Relaxed structures: P-3m1 HfSe2(0001) on F-43m InP(110)

10 cells of HfSe2(0001) on 5 of InP(110), with [14-50] along [1-11]; the film is strained by +4.9% and −4.4% in the plane and −0.1% along its normal. The learned potential PET-MAD placed the film on the substrate, for up to three pairs of terminations. DFT then relaxed up to 6 Å on each side of the interface, with the rest of the substrate held and the rest of the film rigid, and the same atoms of each slab alone.

The interface (40 Hf, 55 In, 55 P and 80 Se atoms), relaxed in r2SCAN+rVV10:
230
Lattice="-8.3241 5.886 0 -4.162 -11.772 0 0 0 60.48" pbc="T T F"
P -6.245 -7.537 7.278
P -10.407 -1.651 7.278
P -6.245 -1.651 7.278
P -2.083 -1.651 7.278
P -6.245 4.235 7.278
In -8.327 -6.304 7.939
In -4.165 -6.304 7.939
In -8.327 -0.418 7.939
In -4.165 -0.418 7.939
In -8.327 5.468 7.939
In -6.24 -8.842 9.499
In -10.403 -2.956 9.499
In -6.24 -2.956 9.499
In -2.079 -2.956 9.499
In -6.24 2.93 9.499
P -4.16 -10.306 9.599
P -8.322 -4.42 9.599
P -4.16 -4.42 9.599
P -8.322 1.466 9.599
P -4.16 1.466 9.599
P -6.242 -7.389 11.632
P -10.404 -1.503 11.632
P -6.242 -1.503 11.632
P -2.08 -1.503 11.632
P -6.242 4.383 11.632
In -8.322 -5.907 11.692
In -4.16 -5.907 11.692
In -8.322 -0.021 11.692
In -4.16 -0.021 11.692
In -8.322 5.865 11.692
P -4.162 -10.3 13.739
In -6.243 -8.829 13.739
P -8.324 -4.414 13.739
P -4.162 -4.415 13.739
In -10.405 -2.943 13.739
In -6.243 -2.943 13.739
In -2.081 -2.943 13.739
P -8.324 1.471 13.739
P -4.162 1.471 13.739
In -6.243 2.943 13.739
P -6.243 -7.357 15.82
In -8.324 -5.886 15.82
In -4.162 -5.886 15.82
P -10.405 -1.472 15.82
P -6.243 -1.472 15.82
P -2.081 -1.472 15.82
In -8.324 0 15.82
In -4.162 0 15.82
In 0 0 15.82
P -6.243 4.414 15.82
P -4.162 -10.3 17.901
In -6.243 -8.829 17.901
P -8.324 -4.414 17.901
P -4.162 -4.415 17.901
In -10.405 -2.943 17.901
In -6.243 -2.943 17.901
In -2.081 -2.943 17.901
P -8.324 1.471 17.901
P -4.162 1.471 17.901
In -6.243 2.943 17.901
P -6.243 -7.357 19.982
In -8.324 -5.886 19.982
In -4.162 -5.886 19.982
P -10.405 -1.472 19.982
P -6.243 -1.472 19.982
P -2.081 -1.472 19.982
In -8.324 0 19.982
In -4.162 0 19.982
In 0 0 19.982
P -6.243 4.414 19.982
P -4.162 -10.3 22.063
In -6.243 -8.829 22.063
P -8.324 -4.414 22.063
P -4.162 -4.415 22.063
In -10.405 -2.943 22.063
In -6.243 -2.943 22.063
In -2.081 -2.943 22.063
P -8.324 1.471 22.063
P -4.162 1.471 22.063
In -6.243 2.943 22.063
In -8.326 -5.902 24.116
In -4.166 -5.904 24.113
P -6.242 -1.478 24.142
In -8.331 -0.013 24.116
In -4.157 -0.007 24.124
In -8.324 5.882 24.129
P -6.246 -7.383 24.163
P -10.409 -1.492 24.156
P -2.079 -1.486 24.153
P -6.247 4.395 24.158
P -4.17 -10.294 26.227
P -8.332 -4.389 26.189
P -4.161 -4.405 26.193
P -8.33 1.472 26.207
P -4.166 1.476 26.218
In -6.251 -8.818 26.304
In -10.419 -2.929 26.289
In -6.238 -2.934 26.253
In -2.081 -2.932 26.277
In -6.25 2.946 26.284
In -8.342 -6.259 27.865
In -4.178 -6.266 27.884
In -8.336 -0.4 27.888
In -4.155 -0.379 27.922
In -8.315 5.496 27.923
P -6.267 -7.506 28.499
P -6.242 -1.664 28.467
P -2.074 -1.659 28.488
P -10.425 -1.65 28.504
P -6.237 4.226 28.493
Se -5.007 -8.347 31.528
Se -8.758 -7.175 31.509
Se -5.847 -4.817 31.532
Se -9.592 -3.634 31.527
Se -0.045 -0.11 31.479
Se -3.796 1.05 31.473
Se -7.554 2.218 31.504
Se -2.982 -2.504 31.569
Se -6.718 -1.321 31.607
Se -10.438 -0.123 31.571
Hf -7.214 -8.715 33.043
Hf -6.801 4.227 33.03
Hf -4.309 -6.368 33.107
Hf -8.055 -5.186 33.08
Hf -11.794 -4.004 33.061
Hf -5.149 -2.834 33.143
Hf -8.893 -1.654 33.137
Hf -2.247 -0.484 33.057
Hf -5.998 0.699 33.076
Hf -9.736 1.883 33.116
Se -5.676 -10.256 34.601
Se -6.509 -6.734 34.629
Se -10.26 -5.556 34.608
Se -4.413 -0.797 34.636
Se -5.25 2.713 34.597
Se -8.98 3.908 34.606
Se -3.597 -4.376 34.682
Se -7.345 -3.215 34.676
Se -11.089 -2.029 34.659
Se -8.169 0.366 34.667
Se -4.94 -8.227 37.722
Se -8.685 -7.05 37.722
Se -12.431 -5.873 37.722
Se -5.772 -4.696 37.722
Se -9.518 -3.518 37.722
Se -2.859 -2.341 37.722
Se -6.604 -1.164 37.722
Se -10.35 0.013 37.722
Se -3.691 1.19 37.722
Se -7.437 2.368 37.722
Hf -7.131 -8.584 39.274
Hf -4.217 -6.23 39.274
Hf -7.963 -5.052 39.274
Hf -11.709 -3.875 39.274
Hf -5.05 -2.698 39.274
Hf -8.796 -1.521 39.274
Hf -2.136 -0.344 39.274
Hf -5.882 0.834 39.274
Hf -9.628 2.011 39.274
Hf -6.715 4.365 39.274
Se -5.582 -10.12 40.825
Se -6.415 -6.589 40.825
Se -10.161 -5.412 40.825
Se -3.501 -4.234 40.825
Se -7.247 -3.057 40.825
Se -10.993 -1.88 40.825
Se -4.334 -0.703 40.825
Se -8.08 0.474 40.825
Se -5.166 2.829 40.825
Se -8.912 4.006 40.825
Se -4.94 -8.227 43.91
Se -8.685 -7.05 43.91
Se -12.431 -5.873 43.91
Se -5.772 -4.696 43.91
Se -9.518 -3.518 43.91
Se -2.859 -2.341 43.91
Se -6.604 -1.164 43.91
Se -10.35 0.013 43.91
Se -3.691 1.19 43.91
Se -7.437 2.368 43.91
Hf -7.131 -8.584 45.461
Hf -4.217 -6.23 45.461
Hf -7.963 -5.052 45.461
Hf -11.709 -3.875 45.461
Hf -5.05 -2.698 45.461
Hf -8.796 -1.521 45.461
Hf -2.136 -0.344 45.461
Hf -5.882 0.834 45.461
Hf -9.628 2.011 45.461
Hf -6.715 4.365 45.461
Se -5.582 -10.12 47.012
Se -6.415 -6.589 47.012
Se -10.161 -5.412 47.012
Se -3.501 -4.234 47.012
Se -7.247 -3.057 47.012
Se -10.993 -1.88 47.012
Se -4.334 -0.703 47.012
Se -8.08 0.474 47.012
Se -5.166 2.829 47.012
Se -8.912 4.006 47.012
Se -4.86 -8.111 50.123
Se -8.606 -6.934 50.123
Se -12.352 -5.757 50.123
Se -5.692 -4.58 50.123
Se -9.438 -3.402 50.123
Se -2.779 -2.225 50.123
Se -6.525 -1.048 50.123
Se -10.271 0.129 50.123
Se -3.611 1.306 50.123
Se -7.357 2.484 50.123
Hf -7.048 -8.469 51.668
Hf -4.134 -6.114 51.668
Hf -7.88 -4.937 51.668
Hf -11.626 -3.76 51.668
Hf -4.966 -2.583 51.668
Hf -8.712 -1.405 51.668
Hf -2.053 -0.228 51.668
Hf -5.799 0.949 51.668
Hf -9.545 2.126 51.668
Hf -6.631 4.481 51.668
Se -5.492 -9.992 53.215
Se -6.325 -6.46 53.215
Se -10.07 -5.283 53.215
Se -3.411 -4.106 53.215
Se -7.157 -2.929 53.215
Se -10.903 -1.752 53.215
Se -4.243 -0.574 53.215
Se -7.989 0.603 53.215
Se -5.076 2.957 53.215
Se -8.822 4.134 53.215

The strained slab of P-3m1 HfSe2(0001) alone (40 Hf and 80 Se atoms), relaxed in r2SCAN+rVV10:
120
Lattice="-8.3241 5.886 0 -4.162 -11.772 0 0 0 35.84" pbc="T T F"
Se -5.059 -8.368 7.068
Se -8.805 -7.191 7.068
Se -2.145 -6.013 7.068
Se -5.891 -4.836 7.067
Se -9.637 -3.659 7.068
Se -2.978 -2.482 7.068
Se -6.724 -1.305 7.067
Se -0.064 -0.127 7.068
Se -3.81 1.05 7.068
Se -7.556 2.227 7.068
Hf -3.505 -9.9 8.623
Hf -7.251 -8.722 8.623
Hf -4.336 -6.368 8.622
Hf -8.082 -5.191 8.622
Hf -1.423 -4.013 8.623
Hf -5.169 -2.837 8.622
Hf -8.915 -1.659 8.622
Hf -2.255 -0.482 8.623
Hf -6.001 0.695 8.622
Hf -6.834 4.227 8.623
Se -5.698 -10.255 10.177
Se -6.531 -6.724 10.177
Se -10.276 -5.546 10.177
Se -3.617 -4.369 10.177
Se -7.363 -3.192 10.176
Se -11.109 -2.015 10.177
Se -4.45 -0.838 10.177
Se -8.195 0.339 10.176
Se -5.282 2.694 10.177
Se -9.028 3.871 10.177
Se -4.938 -8.241 13.28
Se -8.684 -7.064 13.28
Se -12.429 -5.886 13.28
Se -5.77 -4.709 13.28
Se -9.516 -3.532 13.28
Se -2.857 -2.355 13.28
Se -6.602 -1.178 13.28
Se -10.348 0 13.28
Se -3.689 1.177 13.28
Se -7.435 2.354 13.28
Hf -7.129 -8.598 14.832
Hf -4.215 -6.243 14.832
Hf -7.961 -5.066 14.832
Hf -11.707 -3.889 14.832
Hf -5.048 -2.712 14.832
Hf -8.794 -1.534 14.832
Hf -2.134 -0.357 14.832
Hf -5.88 0.82 14.832
Hf -9.626 1.997 14.832
Hf -6.713 4.352 14.832
Se -5.58 -10.134 16.383
Se -6.413 -6.602 16.383
Se -10.159 -5.425 16.383
Se -3.499 -4.248 16.383
Se -7.245 -3.071 16.383
Se -10.991 -1.894 16.383
Se -4.332 -0.716 16.383
Se -8.078 0.461 16.383
Se -5.164 2.815 16.383
Se -8.91 3.992 16.383
Se -4.938 -8.241 19.467
Se -8.684 -7.064 19.467
Se -12.429 -5.886 19.467
Se -5.77 -4.709 19.467
Se -9.516 -3.532 19.467
Se -2.857 -2.355 19.467
Se -6.602 -1.178 19.467
Se -10.348 0 19.467
Se -3.689 1.177 19.467
Se -7.435 2.354 19.467
Hf -7.129 -8.598 21.019
Hf -4.215 -6.243 21.019
Hf -7.961 -5.066 21.019
Hf -11.707 -3.889 21.019
Hf -5.048 -2.712 21.019
Hf -8.794 -1.534 21.019
Hf -2.134 -0.357 21.019
Hf -5.88 0.82 21.019
Hf -9.626 1.997 21.019
Hf -6.713 4.352 21.019
Se -5.58 -10.134 22.57
Se -6.413 -6.602 22.57
Se -10.159 -5.425 22.57
Se -3.499 -4.248 22.57
Se -7.245 -3.071 22.57
Se -10.991 -1.894 22.57
Se -4.332 -0.716 22.57
Se -8.078 0.461 22.57
Se -5.164 2.815 22.57
Se -8.91 3.992 22.57
Se -4.858 -8.125 25.68
Se -8.604 -6.947 25.68
Se -12.35 -5.77 25.68
Se -5.69 -4.593 25.68
Se -9.436 -3.416 25.68
Se -2.777 -2.239 25.68
Se -6.523 -1.062 25.68
Se -10.269 0.116 25.68
Se -3.609 1.293 25.68
Se -7.355 2.47 25.68
Hf -7.046 -8.482 27.225
Hf -4.132 -6.128 27.225
Hf -7.878 -4.95 27.225
Hf -11.624 -3.773 27.225
Hf -4.965 -2.596 27.225
Hf -8.71 -1.419 27.225
Hf -2.051 -0.242 27.225
Hf -5.797 0.936 27.225
Hf -9.543 2.113 27.225
Hf -6.629 4.467 27.225
Se -5.49 -10.006 28.773
Se -6.323 -6.474 28.773
Se -10.068 -5.297 28.773
Se -3.409 -4.12 28.773
Se -7.155 -2.942 28.773
Se -10.901 -1.765 28.773
Se -4.242 -0.588 28.773
Se -7.987 0.589 28.773
Se -5.074 2.944 28.773
Se -8.82 4.121 28.773
